Relaxed surfaces of CuMg2ScTe4 (I-4)

Miller indices refer to the conventional cell with roughly a = 6.3 Å, c = 12.6 Å. A slab's termination, or an adsorbate's site, needn't be the most stable one. Unless it was free, the lattice is the bulk crystal's, which may come from another functional.

A (110) slab (3 Cu, 6 Mg, 3 Sc and 12 Te atoms), relaxed in r2SCAN+rVV10 with the first 8 atoms held:
24
Lattice="7.7433 0 0 -2.5568 7.309 0 0 0 26.2192" pbc="T T F"
Cu 0 0 11.932
Te 0.006 2.602 11.933
Mg 2.593 3.654 11.932
Te 2.732 6.445 11.931
Te -1.333 6.439 14.057
Mg 3.872 0 14.173
Sc -1.278 3.654 14.173
Te 3.818 2.787 14.288
Te 0.091 2.871 7.242
Te 2.564 6.289 7.371
Mg 7.422 0.323 7.985
Cu 2.145 3.928 8.231
Mg -1.185 3.637 9.489
Sc 1.342 7.265 9.592
Te 3.897 2.756 9.684
Te -1.293 6.397 9.889
Mg 7.604 0.108 16.347
Te 0.352 2.951 16.364
Cu 2.804 4.03 16.504
Te 2.451 6.598 16.587
Sc 3.04 1.282 17.085
Mg -1.411 4.324 18.045
Te -1.213 6.961 18.645
Te 3.916 3.276 18.719

A (100) slab (4 Cu, 8 Mg, 4 Sc and 16 Te atoms), relaxed in r2SCAN+rVV10 with the first 12 atoms held:
32
Lattice="6.3372 0 0 0 12.6299 0 0 0 27.736" pbc="T T F"
Cu 0 0 12.284
Sc 3.169 3.157 12.284
Mg 0 6.315 12.284
Mg 3.169 9.472 12.284
Te 1.504 1.501 13.786
Te 4.835 11.129 13.787
Te 4.671 4.814 13.949
Te 1.665 7.816 13.95
Mg 3.169 0 15.452
Mg 0 3.157 15.452
Cu 3.169 6.315 15.452
Sc 0 9.472 15.452
Te 5.088 10.979 7.115
Te 1.348 7.318 7.433
Sc 0.152 9.318 8.731
Mg 3.764 11.669 9.243
Cu 2.879 7.565 9.259
Mg 0.877 1.786 10.578
Te 1.527 4.496 10.567
Te 4.536 1.311 10.71
Te 4.821 7.996 10.702
Te 1.455 11.151 10.679
Te 4.685 1.681 17.034
Te 4.97 7.626 17.026
Te 1.714 4.836 17.057
Mg 2.292 8.101 17.158
Te 1.641 10.811 17.169
Cu 0.289 1.25 18.477
Mg 5.742 5.354 18.493
Sc 3.017 3.003 19.005
Te 1.821 1.004 20.303
Te 4.417 4.664 20.621

A (102) slab (5 Cu, 10 Mg, 5 Sc and 20 Te atoms), relaxed in r2SCAN+rVV10 with the first 8 atoms held:
40
Lattice="6.3372 0 0 0 17.8929 0 0 0 24.0714" pbc="T T F"
Te 1.504 17.889 11.923
Sc 3.169 2.229 12.036
Te 1.667 4.577 12.034
Cu 3.169 6.702 12.036
Te 1.665 8.825 12.039
Mg 3.169 11.175 12.036
Mg 3.169 15.648 12.036
Te 1.502 13.409 12.148
Te 1.235 0.007 7.239
Te 1.412 13.365 7.453
Te 1.553 4.627 7.691
Te 1.677 8.842 7.717
Mg 2.605 15.76 8.103
Mg 2.569 2.129 8.171
Cu 2.29 11.194 8.35
Sc 2.102 6.738 9.446
Cu 0.272 17.791 9.603
Mg 6.218 9.201 9.72
Te 4.517 11.321 9.654
Sc 6.286 13.458 9.745
Te 4.804 1.91 9.822
Mg 6.153 4.283 9.799
Te 4.811 15.814 9.783
Te 4.845 6.744 10.023
Te 4.691 6.587 14.173
Mg 6.158 0.02 14.289
Sc 6.292 8.84 14.296
Te 4.841 11.235 14.264
Te 4.744 15.442 14.34
Te 4.568 2.249 14.397
Mg 0.081 4.348 14.443
Cu 0.052 13.361 14.394
Sc 1.99 15.356 15.09
Cu 2.423 2.132 15.792
Mg 2.653 11.181 15.941
Mg 2.685 6.412 16.041
Te 1.557 17.712 16.395
Te 1.428 8.814 16.633
Te 1.21 13.307 16.721
Te 1.404 4.197 16.803

A (101) slab (6 Cu, 12 Mg, 6 Sc and 24 Te atoms), relaxed in r2SCAN+rVV10 with the first 26 atoms held:
48
Lattice="6.3372 0 0 0 14.1306 0 0 0 31.8925" pbc="T T F"
Mg 0 1.401 11.698
Mg 3.169 8.466 11.698
Te 1.665 6.239 12.445
Te 4.834 13.304 12.445
Cu 3.169 4.223 13.114
Cu 0 11.289 13.114
Te 1.667 2.207 13.785
Te 4.835 9.272 13.785
Sc 0 7.045 14.53
Sc 3.169 14.111 14.53
Te 4.672 4.891 15.13
Te 1.504 11.957 15.13
Mg 0 2.802 15.946
Mg 3.169 9.868 15.946
Te 4.671 0.714 16.761
Te 1.502 7.779 16.761
Mg 3.169 5.624 17.362
Mg 0 12.69 17.362
Te 1.665 3.397 18.109
Te 4.834 10.462 18.109
Cu 3.169 1.381 18.778
Cu 0 8.446 18.778
Te 4.835 6.43 19.449
Te 1.667 13.496 19.449
Sc 0 4.203 20.194
Sc 3.169 11.269 20.194
Te 4.642 12.178 8.225
Te 1.757 5.309 8.369
Cu 6.135 13.744 9.322
Te 1.603 1.254 9.4
Te 4.66 8.301 9.438
Mg 6.107 6.091 10.046
Mg 2.974 13.158 10.192
Sc 5.304 10.774 10.514
Sc 2.055 3.881 10.567
Te 4.843 3.712 11.121
Te 1.681 10.817 11.159
Te 1.606 9.033 20.742
Te 4.754 1.952 20.756
Mg 3.256 6.907 21.826
Mg 0.133 14.071 21.751
Te 4.956 11.771 22.255
Te 1.404 4.875 22.425
Mg 2.738 2.514 22.573
Mg 5.989 9.154 22.72
Cu 3.066 13.117 23.006
Te 1.527 0.564 24.013
Te 4.575 7.458 24.066

A (213) slab (5 Cu, 10 Mg, 5 Sc and 20 Te atoms), relaxed in r2SCAN+rVV10 with the first 16 atoms held:
40
Lattice="7.7433 0 0 2.5932 13.9311 0 0 0 26.3472" pbc="T T F"
Te 3.926 10.191 11.035
Mg 5.15 7.69 11.256
Te 7.604 12.242 11.598
Mg 9.022 9.852 11.844
Te 1.332 0.361 12.152
Cu 5.15 12.014 12.432
Te 5.145 2.682 12.591
Sc 6.428 0.245 13.02
Te 1.333 4.908 13.386
Mg 2.557 2.407 13.607
Te 5.011 6.959 13.949
Mg 6.428 4.569 14.195
Te 9.075 9.009 14.503
Cu 2.557 6.731 14.783
Te 5.145 11.33 14.942
Sc 6.428 8.893 15.371
Te 6.494 11.209 7.576
Te 2.904 13.299 7.883
Mg 8.15 13.052 8.784
Te 3.854 1.326 8.9
Mg 1.139 1.607 9.225
Te 7.37 3.817 9.326
Cu 5.978 9.756 9.505
Sc 5.051 12.576 9.484
Te 3.883 5.724 9.792
Cu 4.909 3.369 10.073
Te 7.72 8.033 10.259
Sc 1.28 5.582 10.53
Sc 3.65 4.437 15.625
Te 9.054 13.605 15.763
Mg 6.332 13.563 15.912
Cu 7.62 1.871 16.172
Mg 2.538 11.044 16.167
Te 2.395 1.991 16.396
Te 6.163 3.827 16.885
Mg 7.564 6.096 17.463
Te 2.549 6.156 17.453
Te 6.519 8.497 18.095
Mg 3.762 8.551 18.265
Te 2.465 10.733 18.806
